Relaxed structures from a DFT study of W substituting for Ti at the (131) twin boundary in C54 TiSi2

They can include metastable forms and reference structures, such as a clean host or a free molecule. Learned potentials proposed many of the starting structures, and made any amorphous part.

A periodic cell (Si96Ti47W), relaxed in r2SCAN with the first 24 atoms held:
144
Lattice="6.2638 7.4844 0 -3.5063 7.4844 0 0 0 27.4326" pbc="T T T"
Ti 1.402 2.964 0.413
Si 0.336 5.353 0.404
Si -0.906 8.06 0.448
Si 3.979 8.061 0.448
Ti 2.78 10.448 0.413
Si 1.715 12.837 0.404
Si 0.205 0.773 0.925
Si 1.583 8.257 0.925
Ti -2.142 5.871 0.962
Ti 2.743 5.87 0.962
Si -1.057 3.393 1.124
Si 0.322 10.877 1.124
Si 1.327 4.375 25.55
Ti 0.109 6.912 25.626
Ti 4.994 6.912 25.626
Si 2.706 11.86 25.55
Si -0.995 9.371 25.68
Si 3.89 9.371 25.68
Si -2.344 6.435 25.895
Si 2.541 6.435 25.895
Si 0.037 1.687 26.008
Si 1.417 9.171 26.008
Ti -1.098 4.062 26.09
Ti 0.281 11.545 26.09
Ti 0.257 6.976 2.624
Ti 5.143 6.977 2.624
Si 1.458 4.505 2.732
Si -0.917 9.435 2.667
Si 3.968 9.435 2.667
Si 2.837 11.989 2.732
Ti 0.156 2.381 3.227
Si -0.989 4.837 3.224
Si 3.897 4.837 3.221
Ti 1.535 9.865 3.225
Si -2.189 7.373 3.288
Si 2.695 7.373 3.286
Ti 2.617 3.528 4.982
Si 1.44 6.002 4.958
Si 0.288 8.53 5.004
Si 5.174 8.529 5.005
Ti 3.997 11.013 4.987
Si 2.821 13.488 4.96
Ti -1.002 6.397 5.529
Ti 3.883 6.394 5.522
Si -2.157 8.87 5.499
Si 2.729 8.866 5.492
Si 0.178 3.915 5.562
Si 1.554 11.398 5.555
Si -1.085 2.516 7.208
Ti 1.465 7.529 7.248
Si 0.29 9.998 7.203
Si -2.255 5.062 7.294
Si 2.628 5.059 7.282
Ti -3.416 7.529 7.254
Ti 1.355 2.918 7.821
Si 0.186 5.406 7.793
Si 3.906 7.915 7.839
Ti 2.733 10.403 7.805
Si 1.562 12.889 7.779
Si -0.975 7.921 7.856
Si 0.081 1.568 9.548
Ti -1.084 4.055 9.509
Si -2.238 6.542 9.524
Si 2.635 6.525 9.499
Si 1.461 9.052 9.531
Ti 0.291 11.537 9.5
Si 3.904 9.424 10.027
Si 1.361 4.441 10.113
Si -0.983 9.417 10.065
Si 2.744 11.934 10.097
Ti 0.198 6.932 10.195
Ti 5.073 6.918 10.158
Si 1.459 10.619 11.73
Si 0.084 3.14 11.79
Ti 2.746 8.052 11.786
Si 3.779 5.592 11.946
Ti -2.158 8.071 11.872
Si -1.107 5.598 11.962
Si 5.175 8.569 12.21
Si 1.373 5.832 12.327
Si 0.339 8.592 12.321
Si 2.742 13.304 12.313
Ti 2.511 3.424 12.388
Ti 3.873 10.912 12.38
Si 2.304 9.48 14.009
Si 0.973 2.086 14.075
Ti -0.041 4.506 14.13
Si 3.575 6.922 14.129
Ti 1.324 11.966 14.115
Si -1.303 6.89 14.189
Si 1.113 6.688 14.708
Ti 4.826 9.071 14.715
Si 2.484 14.18 14.687
W -0.075 9.072 14.796
Si 2.395 4.032 14.862
Si 3.765 11.502 14.856
Si -0.107 2.957 16.45
Si -1.25 5.503 16.377
Si 3.644 5.517 16.365
Ti -2.43 7.966 16.383
Ti 2.46 7.97 16.372
Si 1.262 10.423 16.486
Si 3.717 10.109 16.948
Ti 1.195 5.096 16.96
Si 0.017 7.57 17.036
Si 4.907 7.574 17.033
Si -1.192 10.112 16.985
Ti 2.567 12.568 16.95
Si -0.079 1.474 18.69
Ti -1.251 3.946 18.704
Si -2.431 6.421 18.736
Si 2.462 6.428 18.733
Si 1.306 8.966 18.689
Ti 0.13 11.432 18.705
Si 0.025 6.084 19.248
Si 4.907 6.094 19.233
Si 1.193 3.565 19.305
Ti -1.141 8.563 19.267
Ti 3.749 8.568 19.271
Si 2.571 11.049 19.303
Si 2.481 4.976 20.934
Si 3.86 12.46 20.934
Ti 1.304 7.447 20.983
Ti 6.187 7.445 20.985
Si 0.138 9.92 21.014
Si 5.023 9.92 21.02
Si 1.208 2.092 21.526
Si 2.588 9.578 21.528
Ti 0.042 4.576 21.556
Si -1.137 7.056 21.592
Si 3.749 7.054 21.591
Ti 1.42 12.061 21.557
Ti 2.491 3.451 23.247
Ti 3.87 10.934 23.249
Si 1.339 5.938 23.278
Si 0.146 8.455 23.251
Si 5.03 8.454 23.252
Si 2.718 13.422 23.279
Si 0.047 3.066 23.841
Si -1.091 5.582 23.778
Si 3.794 5.582 23.778
Si 1.425 10.551 23.841
Ti -2.29 8.079 23.872
Ti 2.594 8.08 23.871

A periodic cell (Si96Ti47W), relaxed in r2SCAN with the first 24 atoms held:
144
Lattice="6.2638 7.4844 0 -3.5063 7.4844 0 0 0 27.4326" pbc="T T T"
Ti 1.402 2.964 0.413
Si 0.336 5.353 0.404
Si -0.906 8.06 0.448
Si 3.979 8.061 0.448
Ti 2.78 10.448 0.413
Si 1.715 12.837 0.404
Si 0.205 0.773 0.925
Si 1.583 8.257 0.925
Ti -2.142 5.871 0.962
Ti 2.743 5.87 0.962
Si -1.057 3.393 1.124
Si 0.322 10.877 1.124
Si 1.327 4.375 25.55
Ti 0.109 6.912 25.626
Ti 4.994 6.912 25.626
Si 2.706 11.86 25.55
Si -0.995 9.371 25.68
Si 3.89 9.371 25.68
Si -2.344 6.435 25.895
Si 2.541 6.435 25.895
Si 0.037 1.687 26.008
Si 1.417 9.171 26.008
Ti -1.098 4.062 26.09
Ti 0.281 11.545 26.09
Ti 0.244 6.971 2.625
Ti 5.129 6.971 2.624
Si 1.445 4.499 2.732
Si -0.93 9.429 2.667
Si 3.955 9.429 2.666
Si 2.824 11.982 2.731
Ti 0.141 2.372 3.237
Si -1.005 4.828 3.232
Si 3.88 4.828 3.232
Ti 1.52 9.856 3.236
Si -2.204 7.365 3.297
Si 2.681 7.365 3.297
Ti 2.591 3.513 4.991
Si 1.413 5.987 4.967
Si 0.259 8.515 5.013
Si 5.144 8.515 5.013
Ti 3.97 10.996 4.991
Si 2.792 13.472 4.967
Ti -1.031 6.377 5.541
Ti 3.854 6.377 5.54
Si -2.188 8.85 5.509
Si 2.696 8.849 5.509
Si 0.149 3.896 5.573
Si 1.528 11.381 5.572
Si -1.132 2.493 7.215
Si 0.247 9.979 7.218
Si -2.299 5.033 7.299
Si 2.586 5.034 7.3
Ti -3.46 7.506 7.269
Ti 1.425 7.508 7.272
Ti 1.308 2.892 7.837
Si 0.14 5.376 7.803
Ti 2.687 10.377 7.839
Si 1.515 12.859 7.8
Si -1.02 7.901 7.868
Si 3.866 7.897 7.866
Ti -1.132 4.021 9.532
Si -2.291 6.502 9.527
Si 2.593 6.505 9.528
Ti 0.243 11.509 9.542
Si 0.018 1.535 9.56
Si 1.395 9.016 9.557
Si 1.308 4.41 10.125
Ti 5.029 6.878 10.148
Si -1.06 9.375 10.065
Si 3.831 9.375 10.057
Si 2.693 11.893 10.123
Ti 0.144 6.882 10.16
Si 0.048 3.103 11.839
Si 3.742 5.599 11.95
Ti -2.258 8.051 11.926
Ti 2.635 8.071 11.921
Si 1.421 10.59 11.853
Si -1.136 5.595 11.973
Si 0.194 8.529 12.186
Si 5.085 8.529 12.169
Si 2.704 13.277 12.244
Si 1.337 5.799 12.298
Ti 2.474 3.425 12.372
Ti 3.85 10.912 12.367
Si 1.05 2.14 14.125
Ti -0.018 4.529 14.125
Si 2.42 9.611 14.134
W 1.371 12.046 14.116
Si -1.222 6.905 14.165
Si 3.645 6.928 14.161
Si 1.174 6.713 14.646
Si 2.557 14.25 14.593
Ti 0.018 9.1 14.681
Ti 4.895 9.109 14.669
Si 2.452 4.091 14.847
Si 3.815 11.564 14.846
Ti -2.371 7.993 16.341
Ti 2.513 8 16.34
Si -0.061 2.979 16.45
Si -1.199 5.541 16.381
Si 3.697 5.55 16.398
Si 1.321 10.465 16.453
Ti 1.247 5.114 16.939
Si -1.124 10.141 16.93
Si 3.767 10.148 16.938
Si 0.075 7.601 17.011
Si 4.965 7.609 17.002
Ti 2.621 12.596 16.959
Si -0.034 1.5 18.678
Ti -1.212 3.971 18.701
Si -2.386 6.455 18.73
Si 2.495 6.454 18.729
Si 1.343 8.981 18.682
Ti 0.171 11.461 18.689
Si 0.06 6.117 19.218
Si 4.948 6.121 19.224
Ti -1.097 8.593 19.246
Ti 3.788 8.593 19.244
Si 1.232 3.591 19.284
Si 2.611 11.073 19.29
Si 2.508 4.993 20.925
Si 3.886 12.476 20.927
Ti 1.328 7.462 20.975
Ti 6.214 7.463 20.98
Si 0.166 9.938 21.007
Si 5.05 9.934 21.011
Si 1.234 2.106 21.512
Ti 0.067 4.592 21.545
Si 2.611 9.591 21.514
Ti 1.447 12.077 21.546
Si -1.111 7.071 21.581
Si 3.772 7.071 21.582
Ti 2.504 3.46 23.24
Si 0.159 8.463 23.245
Si 5.044 8.464 23.246
Ti 3.883 10.944 23.241
Si 1.353 5.947 23.274
Si 2.732 13.432 23.275
Si 0.059 3.074 23.835
Si -1.079 5.589 23.771
Si 3.806 5.589 23.772
Si 1.437 10.557 23.836
Ti -2.278 8.087 23.865
Ti 2.607 8.085 23.866

A periodic cell (Si96Ti47W), relaxed in r2SCAN with the first 24 atoms held:
144
Lattice="6.2638 7.4844 0 -3.5063 7.4844 0 0 0 27.4326" pbc="T T T"
Ti 1.402 2.964 0.413
Si 0.336 5.353 0.404
Si -0.906 8.06 0.448
Si 3.979 8.061 0.448
Ti 2.78 10.448 0.413
Si 1.715 12.837 0.404
Si 0.205 0.773 0.925
Si 1.583 8.257 0.925
Ti -2.142 5.871 0.962
Ti 2.743 5.87 0.962
Si -1.057 3.393 1.124
Si 0.322 10.877 1.124
Si 1.327 4.375 25.55
Ti 0.109 6.912 25.626
Ti 4.994 6.912 25.626
Si 2.706 11.86 25.55
Si -0.995 9.371 25.68
Si 3.89 9.371 25.68
Si -2.344 6.435 25.895
Si 2.541 6.435 25.895
Si 0.037 1.687 26.008
Si 1.417 9.171 26.008
Ti -1.098 4.062 26.09
Ti 0.281 11.545 26.09
Ti 0.245 6.971 2.626
Ti 5.13 6.972 2.626
Si 1.445 4.498 2.732
Si -0.929 9.429 2.665
Si 3.955 9.429 2.664
Si 2.824 11.983 2.732
Ti 0.142 2.373 3.236
Si -1.004 4.827 3.232
Si 3.88 4.83 3.231
Ti 1.521 9.857 3.238
Si -2.203 7.364 3.294
Si 2.683 7.365 3.295
Ti 2.593 3.513 4.992
Si 1.417 5.989 4.965
Si 0.26 8.512 5.011
Si 5.148 8.514 5.008
Ti 3.971 10.996 4.993
Si 2.795 13.472 4.962
Ti -1.029 6.376 5.537
Ti 3.859 6.379 5.545
Si -2.186 8.849 5.504
Si 2.694 8.848 5.505
Si 0.152 3.897 5.569
Si 1.529 11.375 5.562
Si -1.13 2.495 7.217
Si 0.249 9.976 7.208
Si -2.295 5.039 7.297
Si 2.583 5.033 7.306
Ti -3.462 7.504 7.268
Ti 1.429 7.503 7.271
Ti 1.309 2.883 7.83
Si 0.141 5.367 7.792
Si 3.866 7.907 7.844
Ti 2.687 10.378 7.838
Si 1.522 12.856 7.793
Si -1.021 7.901 7.86
Ti -1.141 4.022 9.527
Si -2.289 6.476 9.505
Si 2.597 6.493 9.492
Ti 0.247 11.507 9.523
Si 0.01 1.568 9.581
Si 1.396 9.018 9.559
Si 1.313 4.414 10.12
Si -1.058 9.369 10.056
Si 3.818 9.387 10.057
Si 2.687 11.893 10.122
Ti 0.147 6.887 10.151
W 5.034 6.891 10.157
Si 0.049 3.1 11.823
Si 1.42 10.593 11.838
Ti -2.248 8.063 11.914
Ti 2.634 8.072 11.914
Si -1.139 5.604 11.956
Si 3.749 5.613 11.994
Si 0.201 8.531 12.183
Si 5.09 8.536 12.177
Si 1.339 5.808 12.275
Si 2.728 13.287 12.296
Ti 2.474 3.432 12.363
Ti 3.849 10.911 12.361
Si 1.061 2.143 14.127
Ti -0.018 4.528 14.117
Si 2.433 9.621 14.124
Ti 1.366 12.018 14.117
Si -1.209 6.918 14.166
Si 3.674 6.918 14.167
Si 1.183 6.715 14.639
Si 2.561 14.201 14.647
Ti 0.031 9.108 14.675
Ti 4.914 9.102 14.667
Si 2.446 4.103 14.832
Si 3.822 11.583 14.83
Ti -2.364 8.004 16.334
Ti 2.521 8.002 16.336
Si -0.06 2.991 16.442
Si -1.192 5.543 16.379
Si 3.696 5.542 16.386
Si 1.32 10.476 16.443
Ti 1.244 5.117 16.944
Si -1.116 10.148 16.941
Si 3.769 10.145 16.942
Si 0.084 7.609 17.008
Si 4.969 7.608 17.009
Ti 2.625 12.599 16.951
Si -0.03 1.502 18.678
Ti -1.209 3.974 18.701
Si -2.384 6.457 18.727
Si 2.5 6.456 18.726
Si 1.349 8.985 18.679
Ti 0.171 11.459 18.702
Si 0.063 6.121 19.218
Si 4.948 6.122 19.22
Ti -1.092 8.595 19.249
Ti 3.793 8.595 19.248
Si 1.233 3.591 19.283
Si 2.612 11.074 19.284
Si 2.509 4.994 20.927
Si 3.888 12.478 20.927
Ti 1.33 7.463 20.979
Ti 6.216 7.463 20.979
Si 0.168 9.937 21.011
Si 5.052 9.937 21.011
Si 1.237 2.108 21.512
Ti 0.069 4.594 21.546
Si 2.615 9.592 21.514
Ti 1.448 12.078 21.546
Si -1.11 7.071 21.581
Si 3.775 7.072 21.58
Ti 2.506 3.461 23.242
Si 0.16 8.464 23.246
Si 5.045 8.465 23.245
Ti 3.884 10.945 23.241
Si 1.354 5.948 23.274
Si 2.733 13.433 23.274
Si 0.06 3.073 23.835
Si -1.078 5.59 23.772
Si 3.807 5.59 23.772
Si 1.439 10.558 23.836
Ti -2.277 8.087 23.866
Ti 2.608 8.086 23.866

A periodic cell (Si96Ti47W), relaxed in r2SCAN with the first 24 atoms held:
144
Lattice="6.2638 7.4844 0 -3.5063 7.4844 0 0 0 27.4326" pbc="T T T"
Ti 1.402 2.964 0.413
Si 0.336 5.353 0.404
Si -0.906 8.06 0.448
Si 3.979 8.061 0.448
Ti 2.78 10.448 0.413
Si 1.715 12.837 0.404
Si 0.205 0.773 0.925
Si 1.583 8.257 0.925
Ti -2.142 5.871 0.962
Ti 2.743 5.87 0.962
Si -1.057 3.393 1.124
Si 0.322 10.877 1.124
Si 1.327 4.375 25.55
Ti 0.109 6.912 25.626
Ti 4.994 6.912 25.626
Si 2.706 11.86 25.55
Si -0.995 9.371 25.68
Si 3.89 9.371 25.68
Si -2.344 6.435 25.895
Si 2.541 6.435 25.895
Si 0.037 1.687 26.008
Si 1.417 9.171 26.008
Ti -1.098 4.062 26.09
Ti 0.281 11.545 26.09
Ti 0.246 6.973 2.625
Ti 5.131 6.973 2.624
Si 1.447 4.501 2.732
Si -0.927 9.431 2.667
Si 3.957 9.431 2.667
Si 2.826 11.985 2.732
Ti 0.144 2.375 3.235
Si -1.002 4.83 3.23
Si 3.883 4.831 3.23
Ti 1.523 9.859 3.235
Si -2.202 7.367 3.296
Si 2.683 7.367 3.296
Ti 2.595 3.518 4.99
Si 1.418 5.992 4.967
Si 0.264 8.521 5.012
Si 5.149 8.521 5.013
Ti 3.974 11.002 4.991
Si 2.796 13.477 4.967
Ti -1.026 6.383 5.539
Ti 3.858 6.383 5.538
Si -2.183 8.855 5.508
Si 2.702 8.855 5.507
Si 0.154 3.902 5.571
Si 1.532 11.387 5.571
Si -1.123 2.5 7.215
Si 0.255 9.985 7.214
Si -2.289 5.041 7.3
Si 2.595 5.04 7.299
Ti -3.452 7.514 7.268
Ti 1.432 7.514 7.267
Ti 1.316 2.9 7.835
Si 0.148 5.385 7.802
Ti 2.695 10.384 7.832
Si 1.526 12.869 7.802
Si -1.012 7.907 7.868
Si 3.872 7.906 7.866
Ti -1.124 4.034 9.531
Si -2.283 6.514 9.533
Si 2.601 6.513 9.533
Ti 0.254 11.516 9.53
Si 0.027 1.545 9.558
Si 1.406 9.031 9.557
Si 1.323 4.42 10.125
Si -1.045 9.385 10.061
Si 3.84 9.39 10.057
Si 2.7 11.905 10.123
Ti 0.153 6.893 10.158
Ti 5.037 6.892 10.158
Si 0.052 3.115 11.84
Si 1.43 10.6 11.828
Ti -2.232 8.066 11.92
Ti 2.653 8.065 11.899
Si -1.13 5.604 11.975
Si 3.754 5.603 11.968
Si 0.224 8.542 12.195
Si 5.103 8.544 12.182
Si 1.343 5.807 12.299
Si 2.72 13.29 12.295
Ti 2.476 3.429 12.381
Ti 3.853 10.915 12.381
Si 1.034 2.132 14.129
Ti -0.025 4.527 14.135
Si 2.408 9.611 14.114
Ti 1.349 12.016 14.136
Si -1.223 6.911 14.174
Si 3.65 6.923 14.167
Si 2.547 14.215 14.639
Si 1.177 6.717 14.658
Ti 0.007 9.099 14.7
Ti 4.89 9.112 14.685
Si 2.436 4.078 14.844
Si 3.811 11.572 14.846
Si 3.687 5.559 16.344
Si -1.206 5.563 16.361
Ti -2.37 8.002 16.35
Ti 2.508 7.998 16.352
Si -0.065 2.958 16.481
Si 1.31 10.478 16.453
Si -1.116 10.135 16.95
W 1.234 5.103 16.959
Si 0.072 7.613 17.022
Si 4.955 7.602 17.021
Si 3.757 10.151 16.951
Ti 2.612 12.595 16.958
Si -0.045 1.502 18.683
Ti -1.212 3.969 18.705
Si -2.392 6.449 18.726
Si 1.341 8.98 18.691
Ti 0.157 11.455 18.703
Si 2.483 6.434 18.764
Si 0.04 6.118 19.237
Si 4.939 6.11 19.219
Si 1.226 3.584 19.291
Ti -1.102 8.589 19.252
Ti 3.778 8.585 19.251
Si 2.605 11.067 19.293
Si 2.506 4.99 20.93
Si 3.878 12.471 20.93
Ti 1.324 7.453 20.974
Ti 6.209 7.456 20.976
Si 0.161 9.93 21.016
Si 5.04 9.927 21.014
Si 1.23 2.094 21.526
Ti 0.06 4.585 21.541
Si 2.607 9.586 21.515
Ti 1.442 12.071 21.548
Si -1.116 7.066 21.589
Si 3.769 7.065 21.587
Ti 2.502 3.458 23.239
Si 0.158 8.461 23.246
Si 5.042 8.462 23.247
Ti 3.879 10.941 23.241
Si 1.348 5.944 23.273
Si 2.728 13.429 23.277
Si 0.056 3.072 23.837
Si -1.083 5.586 23.774
Si 3.803 5.587 23.773
Si 1.435 10.555 23.837
Ti -2.28 8.084 23.864
Ti 2.605 8.083 23.866

A periodic cell (Si96Ti47W), relaxed in r2SCAN with the first 24 atoms held:
144
Lattice="6.2638 7.4844 0 -3.5063 7.4844 0 0 0 27.4326" pbc="T T T"
Ti 1.402 2.964 0.413
Si 0.336 5.353 0.404
Si -0.906 8.06 0.448
Si 3.979 8.061 0.448
Ti 2.78 10.448 0.413
Si 1.715 12.837 0.404
Si 0.205 0.773 0.925
Si 1.583 8.257 0.925
Ti -2.142 5.871 0.962
Ti 2.743 5.87 0.962
Si -1.057 3.393 1.124
Si 0.322 10.877 1.124
Si 1.327 4.375 25.55
Ti 0.109 6.912 25.626
Ti 4.994 6.912 25.626
Si 2.706 11.86 25.55
Si -0.995 9.371 25.68
Si 3.89 9.371 25.68
Si -2.344 6.435 25.895
Si 2.541 6.435 25.895
Si 0.037 1.687 26.008
Si 1.417 9.171 26.008
Ti -1.098 4.062 26.09
Ti 0.281 11.545 26.09
Ti 0.248 6.973 2.624
Ti 5.133 6.973 2.624
Si 1.449 4.501 2.732
Si -0.926 9.431 2.667
Si 3.959 9.431 2.667
Si 2.828 11.985 2.732
Ti 0.146 2.375 3.233
Si -1 4.831 3.229
Si 3.885 4.831 3.229
Ti 1.525 9.86 3.233
Si -2.2 7.367 3.294
Si 2.685 7.367 3.295
Ti 2.599 3.518 4.989
Si 1.422 5.993 4.966
Si 0.268 8.52 5.011
Si 5.153 8.52 5.011
Ti 3.978 11.002 4.989
Si 2.801 13.477 4.965
Ti -1.022 6.383 5.536
Ti 3.863 6.384 5.537
Si -2.178 8.855 5.504
Si 2.707 8.855 5.505
Si 0.157 3.902 5.568
Si 1.536 11.386 5.568
Si -1.117 2.501 7.214
Si 0.262 9.985 7.212
Si -2.284 5.041 7.296
Si 2.601 5.041 7.298
Ti -3.446 7.514 7.264
Ti 1.439 7.514 7.265
Ti 1.324 2.899 7.828
Si 0.154 5.386 7.799
Ti 2.701 10.384 7.83
Si 1.533 12.869 7.799
Si -1.005 7.906 7.862
Si 3.88 7.906 7.864
Ti -1.117 4.033 9.527
Si -2.277 6.514 9.524
Si 2.609 6.516 9.532
Ti 0.26 11.516 9.523
Si 0.035 1.546 9.553
Si 1.413 9.031 9.555
Si 1.329 4.421 10.118
Si -1.038 9.39 10.056
Si 3.848 9.389 10.061
Si 2.706 11.904 10.117
Ti 0.16 6.894 10.158
Ti 5.045 6.894 10.162
Si 0.056 3.116 11.808
Si 1.431 10.61 11.82
Si -1.125 5.583 11.94
Ti -2.221 8.057 11.902
Ti 2.664 8.063 11.908
Si 3.755 5.601 11.971
Si 5.118 8.549 12.2
Si 0.235 8.556 12.189
Si 1.342 5.808 12.304
Si 2.73 13.285 12.29
Ti 2.472 3.424 12.386
Ti 3.858 10.908 12.377
Si 1.006 2.093 14.115
Ti -0.033 4.514 14.127
Si 2.396 9.616 14.112
Ti 1.353 12.014 14.133
Si -1.235 6.918 14.162
Si 3.653 6.91 14.171
Si 2.542 14.219 14.627
Si 1.15 6.708 14.658
Ti -0.011 9.097 14.697
Ti 4.87 9.102 14.701
Si 2.422 4.072 14.844
Si 3.798 11.578 14.831
Ti 2.499 8 16.336
Si -0.084 2.981 16.447
Si -1.212 5.535 16.374
Si 3.673 5.536 16.369
W -2.383 7.992 16.373
Si 1.297 10.462 16.45
Ti 1.219 5.104 16.949
Si 3.745 10.139 16.944
Si -1.142 10.155 16.931
Si 0.068 7.575 17.041
Si 4.943 7.592 17.048
Ti 2.605 12.601 16.951
Si -0.045 1.507 18.691
Ti -1.223 3.969 18.696
Si -2.398 6.446 18.73
Si 2.486 6.44 18.734
Si 1.332 8.981 18.691
Ti 0.154 11.444 18.704
Si 0.051 6.118 19.224
Si 4.93 6.111 19.218
Si 1.22 3.585 19.287
Ti -1.107 8.584 19.257
Ti 3.78 8.585 19.251
Si 2.599 11.068 19.292
Si 2.502 4.989 20.93
Si 3.879 12.467 20.936
Ti 1.324 7.456 20.983
Ti 6.212 7.46 20.971
Si 0.159 9.931 21.018
Si 5.041 9.931 21.015
Si 1.231 2.103 21.52
Ti 0.06 4.589 21.544
Si 2.607 9.585 21.516
Ti 1.44 12.074 21.546
Si -1.116 7.067 21.588
Si 3.77 7.068 21.584
Ti 2.501 3.458 23.243
Si 0.156 8.461 23.248
Si 5.041 8.463 23.247
Ti 3.88 10.942 23.24
Si 1.35 5.944 23.275
Si 2.728 13.43 23.275
Si 0.056 3.072 23.837
Si -1.082 5.587 23.773
Si 3.802 5.587 23.773
Si 1.435 10.557 23.837
Ti -2.281 8.085 23.867
Ti 2.604 8.084 23.866

A periodic cell (Si96Ti47W), relaxed in r2SCAN with the first 24 atoms held:
144
Lattice="6.2638 7.4844 0 -3.5063 7.4844 0 0 0 27.4326" pbc="T T T"
Ti 1.402 2.964 0.413
Si 0.336 5.353 0.404
Si -0.906 8.06 0.448
Si 3.979 8.061 0.448
Ti 2.78 10.448 0.413
Si 1.715 12.837 0.404
Si 0.205 0.773 0.925
Si 1.583 8.257 0.925
Ti -2.142 5.871 0.962
Ti 2.743 5.87 0.962
Si -1.057 3.393 1.124
Si 0.322 10.877 1.124
Si 1.327 4.375 25.55
Ti 0.109 6.912 25.626
Ti 4.994 6.912 25.626
Si 2.706 11.86 25.55
Si -0.995 9.371 25.68
Si 3.89 9.371 25.68
Si -2.344 6.435 25.895
Si 2.541 6.435 25.895
Si 0.037 1.687 26.008
Si 1.417 9.171 26.008
Ti -1.098 4.062 26.09
Ti 0.281 11.545 26.09
Ti 0.245 6.972 2.625
Ti 5.13 6.973 2.625
Si 1.446 4.5 2.732
Si -0.929 9.43 2.666
Si 3.955 9.431 2.667
Si 2.824 11.985 2.733
Ti 0.142 2.374 3.235
Si -1.004 4.83 3.231
Si 3.881 4.83 3.23
Ti 1.521 9.859 3.235
Si -2.203 7.366 3.295
Si 2.682 7.367 3.295
Ti 2.593 3.517 4.99
Si 1.415 5.992 4.966
Si 0.26 8.519 5.012
Si 5.145 8.518 5.011
Ti 3.971 10.999 4.99
Si 2.795 13.475 4.965
Ti -1.029 6.383 5.54
Ti 3.856 6.381 5.539
Si -2.186 8.855 5.506
Si 2.698 8.852 5.507
Si 0.151 3.902 5.571
Si 1.529 11.385 5.571
Si -1.126 2.499 7.212
Si 0.252 9.984 7.215
Si -2.295 5.036 7.298
Si 2.594 5.041 7.298
Ti -3.457 7.513 7.268
Ti 1.427 7.514 7.273
Ti 1.315 2.899 7.835
Si 0.14 5.382 7.797
Ti 2.692 10.379 7.829
Si 1.523 12.865 7.797
Si -1.019 7.899 7.854
Si 3.87 7.905 7.863
Ti -1.127 4.028 9.531
Si -2.289 6.507 9.527
Si 2.595 6.517 9.535
Ti 0.244 11.516 9.537
Si 0.018 1.543 9.563
Si 1.4 9.039 9.565
Si 1.314 4.429 10.107
Ti 5.034 6.884 10.15
Si -1.052 9.386 10.06
Si 3.834 9.375 10.053
Si 2.692 11.9 10.115
Ti 0.143 6.896 10.157
Si 0.042 3.096 11.789
Si 1.429 10.563 11.816
Ti -2.259 8.053 11.887
Ti 2.62 8.065 11.919
Si -1.139 5.597 11.959
Si 3.747 5.639 11.986
Si 0.183 8.531 12.201
Si 5.084 8.533 12.179
Si 1.325 5.814 12.295
Si 2.712 13.276 12.292
W 2.474 3.452 12.355
Ti 3.853 10.915 12.376
Si 1.057 2.115 14.117
Ti -0.014 4.515 14.115
Si 2.431 9.62 14.136
Ti 1.359 12.004 14.119
Si -1.228 6.912 14.161
Si 3.672 6.913 14.176
Si 2.561 14.188 14.65
Si 1.168 6.708 14.653
Ti 0.027 9.095 14.686
Ti 4.916 9.101 14.67
Si 2.449 4.069 14.839
Si 3.823 11.574 14.841
Ti -2.367 7.994 16.342
Ti 2.516 7.994 16.337
Si -1.192 5.537 16.387
Si 3.694 5.538 16.371
Si 1.317 10.467 16.449
Si -0.061 2.978 16.452
Ti 1.243 5.108 16.939
Si -1.122 10.131 16.948
Si 3.764 10.138 16.943
Ti 2.621 12.595 16.946
Si 0.077 7.605 17.014
Si 4.963 7.604 17.014
Si -0.034 1.494 18.683
Ti -1.212 3.967 18.701
Si -2.388 6.447 18.73
Si 2.494 6.451 18.724
Si 1.344 8.979 18.682
Ti 0.165 11.453 18.696
Si 0.059 6.113 19.224
Si 4.943 6.115 19.218
Si 1.23 3.584 19.285
Ti -1.096 8.586 19.255
Ti 3.788 8.588 19.252
Si 2.608 11.07 19.285
Si 2.508 4.989 20.926
Si 3.885 12.472 20.927
Ti 1.328 7.458 20.978
Ti 6.212 7.459 20.978
Si 0.165 9.934 21.011
Si 5.05 9.933 21.011
Si 1.234 2.103 21.514
Ti 0.067 4.59 21.546
Si 2.613 9.587 21.514
Ti 1.446 12.074 21.546
Si -1.113 7.067 21.583
Si 3.773 7.067 21.582
Ti 2.504 3.458 23.241
Si 0.159 8.462 23.246
Si 5.044 8.461 23.246
Ti 3.883 10.942 23.242
Si 1.353 5.946 23.274
Si 2.732 13.431 23.274
Si 0.059 3.072 23.836
Si -1.079 5.587 23.773
Si 3.806 5.587 23.773
Si 1.437 10.556 23.836
Ti -2.278 8.085 23.867
Ti 2.607 8.085 23.866
